Relaxed structures: amorphous Al65Ta35 oxide

A learned potential made each cell by melting and quenching, and DFT then relaxed it at 0 K.

A cell of the glass, with its volume free (Al22O63Ta12), relaxed in r2SCAN+rVV10:
97
Lattice="10.4778 0 0 0 10.4778 0 0 0 10.4778" pbc="T T T"
O 5.622 2.792 0.015
O 6.228 8.077 0.123
O 0.084 3.577 0.195
Al 8.249 0.076 0.35
O 2.16 0.834 0.411
O 0.646 6.79 0.484
O 3.488 8.758 0.742
Al 9.593 2.274 0.827
O 3.243 3.294 0.752
O 8.583 5.376 0.835
O 4.561 0.663 0.901
O 7.881 1.828 0.923
O 9.348 9.219 0.91
Ta 4.888 7.25 1.041
Al 0.507 8.508 1.031
O 5.979 5.644 1.33
O 3.431 5.818 1.478
Al 6.433 2.647 1.559
Ta 10.195 5.871 1.824
Al 3.068 10.351 1.755
O 7.282 9.947 1.985
O 1.403 9.622 2.209
O 10.109 1.887 2.435
Al 3.436 2.798 2.537
Al 8.732 8.787 2.531
O 1.082 4.905 2.592
O 10.229 7.617 2.604
O 5.05 7.968 2.727
O 5.134 2.486 2.781
O 7.637 7.447 2.768
O 2.35 1.455 2.872
O 7.186 3.651 2.892
Ta 7.126 5.652 2.87
Al 2.635 5.533 3.011
O 4.113 10.189 3.23
Ta 0.621 0.632 3.279
Ta 5.931 9.983 3.371
O 9.062 5.473 3.582
O 3.217 4.068 3.798
O 9.556 9.835 3.779
O 2.999 6.894 4.061
O 5.836 5.876 4.207
O 6.561 0.982 4.251
Al 6.306 2.733 4.327
Al 4.82 7.359 4.384
O 6.085 8.746 4.826
O 0.594 1.142 5.073
Al 9.585 6.131 5.143
O 7.654 3.142 5.509
O 0.817 6.053 5.529
O 4.914 2.902 5.594
Al 3.432 3.937 5.565
O 0.97 8.821 5.565
Al 9.654 9.385 5.554
O 8.973 7.719 5.683
Ta 2.095 7.394 5.818
O 4.094 8.024 5.909
O 3.117 0.758 6.29
O 3.525 5.522 6.344
O 8.544 5.43 6.416
O 8.863 0.084 6.52
O 2.152 3.262 6.529
Al 5.491 8.995 6.573
Ta 1.456 1.454 6.74
Al 4.626 1.52 6.71
O 5.778 0.241 6.844
O 6.113 6.343 7.003
Al 7.825 7.053 6.975
Ta 8.419 3.553 7.115
O 7.125 8.711 7.247
O 10.176 2.808 7.363
Al 7.49 0.299 7.536
O 0.834 0.081 7.838
Ta 4.467 6.323 7.802
O 2.47 7.507 7.754
O 7.285 2.138 7.953
O 4.582 2.261 8.313
O 4.951 8.315 8.276
O 9.808 5.018 8.606
O 7.392 4.394 8.693
O 8.018 7.099 8.817
O 1.78 2.095 8.867
Al 6.004 3.279 8.869
Ta 0.744 3.809 8.924
O 4.795 4.768 8.949
Al 6.843 8.481 9.027
O 3.534 10.389 8.957
O 2.163 4.911 9.187
Ta 3.004 8.664 9.316
O 7.435 10.154 9.295
Al 8.42 5.575 9.548
Al 0.951 0.465 9.566
O 3.847 6.784 9.767
O 1.238 9.125 9.933
Ta 3.766 1.67 10.06
O 9.848 0.943 10.196
Al 3.47 4.93 10.367

A cell of the glass, with its volume free (Al22O63Ta12), relaxed in r2SCAN+rVV10:
97
Lattice="10.5633 0 0 0 10.5633 0 0 0 10.5633" pbc="T T T"
O 4.365 7.367 0.075
O 1.748 2.25 0.215
O 2.789 10.143 0.172
O 9.879 0.532 0.46
Al 8.57 4.969 0.503
O 7.117 6.287 0.536
O 1.724 7.59 0.523
Al 0.036 2.051 0.709
O 5.367 4.163 0.816
O 6.398 9.201 0.812
Al 10.48 7.485 0.862
O 9.579 3.426 0.993
O 2.861 5.054 1.214
O 9.271 8.806 1.271
Ta 3.237 7.184 1.768
Al 2.605 10.173 1.949
O 1.006 9.586 2.139
O 8.406 5.016 2.377
O 3.613 8.841 2.425
Ta 4.754 4.517 2.482
O 8.018 0.117 2.558
O 0.14 1.686 2.553
O 4.805 6.359 2.604
O 10.272 6.848 2.567
Al 6.83 9.38 2.574
Ta 9.847 10.319 2.576
O 2.786 1.149 2.704
Al 9.471 3.621 2.791
Al 8.523 6.646 3.069
O 7.356 7.845 3.141
O 0.578 4.213 3.182
O 2.237 6.504 3.278
Ta 1.79 2.544 3.448
O 3.27 3.687 3.361
O 6.032 3.963 3.679
O 5.686 9.999 3.773
Ta 0.654 6.093 4.172
O 9.101 2.777 4.306
O 9.951 9.627 4.329
O 9.155 6.393 4.761
O 1.824 2.196 5.232
Al 6.005 4.322 5.372
O 7.296 0.952 5.45
O 1.214 7.509 5.458
Ta 5.583 10.436 5.547
O 0.786 4.878 5.61
O 4.386 1.219 5.719
O 6.177 6.039 5.72
Al 0.039 8.875 5.764
Ta 8.6 2.179 5.987
Al 7.902 6.61 6.014
O 4.482 3.816 6.058
O 7.514 3.903 6.111
O 4.342 8.847 6.051
Al 3.247 2.523 6.283
O 7.076 8.178 6.277
O 1.507 9.702 6.366
O 10.053 1.095 6.641
Al 5.409 7.448 6.583
Al 2.645 8.25 6.561
O 3.782 6.583 6.947
O 9.487 8.534 7.096
Al 1.043 0.559 7.258
O 2.462 3.943 7.35
O 9.551 3.591 7.437
O 6.408 10.174 7.386
Ta 0.6 4.594 7.496
Al 4.079 4.834 7.502
O 2.539 1.499 7.603
O 8.347 6.013 7.631
Al 7.869 9.111 7.601
O 7.34 2.235 7.824
Al 7.742 4.299 7.909
O 0.412 6.354 7.928
O 5.721 4.457 8.287
O 5.516 7.559 8.448
O 2.613 8.308 8.43
Al 9.515 7.093 8.694
Ta 6.652 0.909 8.904
Al 3.833 7.141 8.899
O 1.25 0.075 8.96
O 4.686 0.453 9.016
O 8.279 10.463 8.994
O 3.422 5.442 9.143
O 7.969 8.115 9.19
Ta 2.996 1.075 9.461
O 0.84 4.267 9.468
O 3.861 2.848 9.635
O 7.766 4.185 9.7
O 10.47 8.512 9.661
Al 1.632 9.017 9.742
Al 6.044 3.674 9.871
Ta 2.525 4.126 10.212
Ta 6.356 7.689 10.294
Al 9.229 9.671 10.255
O 6.393 1.991 10.352
O 9.65 6.25 10.415

A cell of the glass, with its volume free (Al22O63Ta12), relaxed in r2SCAN+rVV10:
97
Lattice="10.6344 0 0 0 10.6344 0 0 0 10.6344" pbc="T T T"
O 2.592 2.549 0.197
Al 4.546 5.211 0.239
Al 0.807 1.889 0.277
Al 9.063 3.231 0.436
Al 2.09 6.494 0.812
Al 6.123 2.407 0.895
O 5.491 8.772 0.862
Al 9.366 8.751 0.934
Al 6.735 10.121 0.927
O 0.159 3.476 1.046
O 8.839 5.063 1.02
O 2.889 4.979 1.064
O 5.05 3.726 1.256
Ta 7.243 6.009 1.442
O 8.128 7.571 1.405
O 5.741 0.801 1.574
O 7.711 2.776 1.58
O 8.401 10.082 1.646
O 0.459 0.903 1.712
O 5.194 6.259 1.744
Al 3.35 3.484 1.814
O 2.645 7.839 1.871
Al 10.372 4.857 2.007
Al 4.39 8.066 2.123
O 10.609 8.846 2.182
O 0.831 6.127 2.356
O 3.305 1.848 2.455
Ta 10.122 0.087 3.008
Al 1.188 7.753 2.967
O 6.943 5.334 3.235
O 4.395 9.729 3.198
Ta 4.657 1.003 3.317
O 9.37 4.141 3.328
Al 7.832 2.703 3.461
O 3.811 4.252 3.502
O 8.957 1.376 3.63
Al 5.106 5.614 3.556
O 6.11 2.115 3.745
O 4.633 7.319 3.802
O 9.125 6.956 4.023
O 0.977 0.157 4.263
O 6.625 9.028 4.528
O 1.454 8.099 4.6
Al 4.847 8.798 4.667
Ta 8.747 5.226 4.768
O 9.587 9.496 4.806
O 3.676 1.399 4.998
Ta 8.171 8.272 5.14
O 7.72 3.543 5.181
O 5.127 5.202 5.316
Al 1.951 1.073 5.381
O 1.691 2.826 5.399
Ta 3.715 3.652 5.383
Al 0.624 9.205 5.594
O 7.416 6.464 5.714
O 10.245 5.013 5.807
O 4.097 9.422 6.029
O 2.708 4.888 6.27
O 5.045 3.024 6.557
Al 5.977 5.958 6.646
Al 6.784 3.216 6.659
O 1.413 10.574 6.711
Ta 0.957 4.01 6.9
O 8.108 8.56 6.984
O 0.049 8.377 7.137
O 10.225 2.907 7.516
Al 4.551 10.13 7.483
O 6.867 4.746 7.557
O 7.425 2.005 7.741
O 6.338 10.258 7.68
O 5.326 7.047 7.809
O 2.213 2.929 8.001
O 0.961 5.563 8.037
O 9.407 0.244 8.128
O 4.357 1.106 8.167
Ta 0.627 10.095 8.48
Al 9.064 2.119 8.578
Ta 7.97 9.53 8.579
Al 6.166 1.147 8.698
Ta 0.11 7.063 8.725
O 8.982 6.375 8.76
Al 7.728 5.181 9.026
O 4.136 9.272 8.954
O 1.464 8.59 9.127
Ta 3.596 2.666 9.215
O 4.17 4.389 9.307
O 8.374 3.65 9.501
Ta 5.102 7.854 9.498
O 1.335 0.709 9.594
O 7.038 8.229 9.557
O 9.613 8.968 9.789
O 7.155 0.197 9.945
O 5.585 2.286 9.882
O 9.755 1.819 10.208
O 6.455 5.657 10.289
O 3.762 6.81 10.321
O 0.631 6.639 10.486

A cell of the glass, with its volume free (Al22O63Ta12), relaxed in r2SCAN+rVV10:
97
Lattice="10.6224 0 0 0 10.6224 0 0 0 10.6224" pbc="T T T"
O 2.312 3.848 0.018
Al 8.988 9.554 0.044
O 5.209 0.903 0.345
O 10.488 10.485 0.342
Al 10.119 1.612 0.422
Al 5.191 6.047 0.636
O 0.576 6.098 0.607
O 8.395 4.987 1.017
Ta 5.728 9.34 1.006
Ta 9.399 6.541 1.055
O 5.941 4.475 1.163
O 5.957 7.54 1.248
O 8.74 8.299 1.193
Ta 2.289 6.416 1.268
O 3.521 2.154 1.461
O 0.636 2.409 1.496
Al 2.169 3.214 1.781
O 9.113 1.526 1.875
O 4.088 9.95 1.947
O 2.073 8.064 2.019
O 4.042 6.079 2.101
Al 4.848 1.129 2.202
O 6.368 2.09 2.427
O 6.665 10.238 2.441
O 1.886 4.87 2.562
Al 7.708 0.971 2.801
Al 6.274 3.823 2.822
Al 2.578 9.567 2.832
O 1.196 0.061 2.886
O 10.057 6.714 2.935
Ta 0.13 1.507 3.283
O 1.902 2.607 3.599
O 4.634 3.875 3.698
Al 4.451 5.63 3.713
O 6.21 5.839 3.668
O 4.267 1.115 3.864
O 8.977 0.648 4.035
O 7.47 3.527 4.106
O 10.283 3.413 4.189
Al 1.27 4.289 4.199
O 2.999 9.153 4.487
Ta 10.05 7.171 4.743
O 8.257 8.071 4.678
Ta 3.806 2.527 4.946
O 0.046 8.903 4.894
O 8.627 5.66 4.997
O 0.953 5.916 5.083
O 3.765 6.446 5.071
Ta 6.942 6.824 5.102
O 0.322 1.082 5.355
Ta 8.792 3.736 5.387
O 5.626 8.2 5.352
Al 9.719 10.353 5.37
O 2.55 4.096 5.471
Ta 3.818 8.42 5.93
Al 2.494 5.777 6.136
O 5.143 2.457 6.23
O 2.936 1.419 6.345
O 8.754 10.114 6.72
Al 1.271 1.307 6.806
O 8.255 2.596 6.789
O 9.947 4.529 6.784
O 6.721 5.975 6.776
O 2.396 7.444 6.916
O 9.587 7.267 7.026
O 4.261 9.953 7.049
Al 4.483 1.26 7.395
Al 8.76 8.749 7.709
O 1.082 10.444 7.686
O 3.241 5.261 7.811
O 1.208 2.725 7.866
O 4.676 7.585 7.951
Ta 9.846 5.74 8.234
Al 6.228 6.754 8.247
O 7.066 8.361 8.167
O 5.892 0.553 8.318
Al 5.518 9.369 8.274
Al 8.494 2.81 8.512
Al 3.079 7.034 8.642
O 3.774 2.324 8.84
Ta 2.338 3.846 8.779
O 0.963 5.333 8.753
O 8.476 4.535 8.931
O 9.734 9.164 9.115
O 1.926 8.189 9.439
Ta 1.041 9.82 9.411
O 9.661 1.971 9.453
O 7.089 2.719 9.708
O 6.173 5.792 9.703
O 9.222 6.758 9.746
Al 6.54 1.078 9.856
O 4.989 9.164 9.92
O 2.317 0.384 10.126
O 3.539 6.391 10.35
Al 3.605 1.494 10.439
Al 7.201 4.432 10.385
O 7.424 10.319 10.518

A cell of the glass, with its volume free (Al22O63Ta12), relaxed in r2SCAN+rVV10:
97
Lattice="10.604 0 0 0 10.604 0 0 0 10.604" pbc="T T T"
O 2.956 0.115 0.24
O 8.496 3.918 0.154
O 6.509 5.895 0.213
Al 5.678 2.07 0.343
O 4.134 2.923 0.369
O 0.733 6.34 0.611
Ta 0.786 8.278 0.633
O 6.843 8.323 0.626
Al 8.039 6.971 0.655
Al 5.307 7.208 0.674
O 3.909 5.997 0.795
O 9.451 8.202 0.881
O 6.82 2.556 1.578
O 10.283 4.344 1.578
O 0.569 10.046 1.607
O 2.444 8.538 1.686
Ta 8.484 3.311 1.967
Ta 2.716 0.155 2.08
O 9.373 1.721 2.138
O 4.19 1.309 2.412
Al 0.632 5.631 2.422
O 8.459 6.5 2.399
O 5.053 7.332 2.464
O 2.294 5.196 2.638
Al 9.37 8.079 2.707
O 0.456 7.489 2.79
O 1.494 1.365 2.872
O 4.816 4.245 3.021
Ta 10.366 0.452 3.135
Ta 3.942 5.914 3.11
O 8.862 9.725 3.137
Al 1.904 8.415 3.469
Al 4.486 2.595 3.552
O 3.434 9.654 3.568
O 8.112 4.059 3.701
O 6.51 10.432 3.957
O 10.551 5.307 4.075
O 6.076 2.371 4.342
O 2.816 7.229 4.317
Al 5.014 9.475 4.295
O 0.873 9.601 4.295
Ta 8.821 5.867 4.429
O 8.793 7.786 4.503
Al 7.654 9.152 4.521
O 10.041 0.957 4.914
O 6.078 8.187 4.951
O 3.583 2.609 5.074
Al 6.748 3.857 5.125
O 6.982 5.617 5.122
O 4.36 5.691 5.125
O 4.811 0.078 5.619
Ta 6.64 1.044 5.642
Al 0.514 10.475 5.8
Al 5.757 6.66 5.922
O 7.822 2.66 6
Al 2.915 6.752 6.043
Al 3.733 4.045 6.097
O 7.827 10.109 6.084
O 1.922 0.681 6.329
O 9.336 5.903 6.315
O 2.348 5.067 6.448
O 10.592 3.676 6.505
O 5.53 4.055 6.487
O 1.254 7.235 6.577
Al 0.586 5.403 6.705
Ta 3.619 1.078 6.812
O 4.333 7.498 6.919
O 10.522 9.612 7.195
O 5.778 1.575 7.251
Ta 9.211 3.02 7.479
O 6.679 6.798 7.549
O 3.595 2.81 7.645
O 9.108 1.153 7.679
Al 8.432 6.299 7.896
Al 0.329 7.904 7.914
Al 5.335 3.253 8.049
O 9.105 7.96 8.041
Ta 8.673 9.889 7.957
O 7.959 4.484 8.106
Al 5.492 7.991 8.194
O 3.809 10.474 8.216
O 0.154 5.882 8.429
O 6.699 9.325 8.44
O 4.555 4.807 8.854
O 10.16 3.231 9.115
O 1.063 8.473 9.425
O 6.311 3.016 9.526
Al 7.2 4.592 9.797
O 8.75 6.122 9.828
O 4.683 8.286 9.814
Al 4.174 10.047 9.84
O 8.576 10.27 9.785
O 1.671 4.278 10.038
Ta 10.382 4.817 10.142
Al 6.969 9.737 10.214
Ta 3.485 4.515 10.327
O 5.662 0.317 10.493
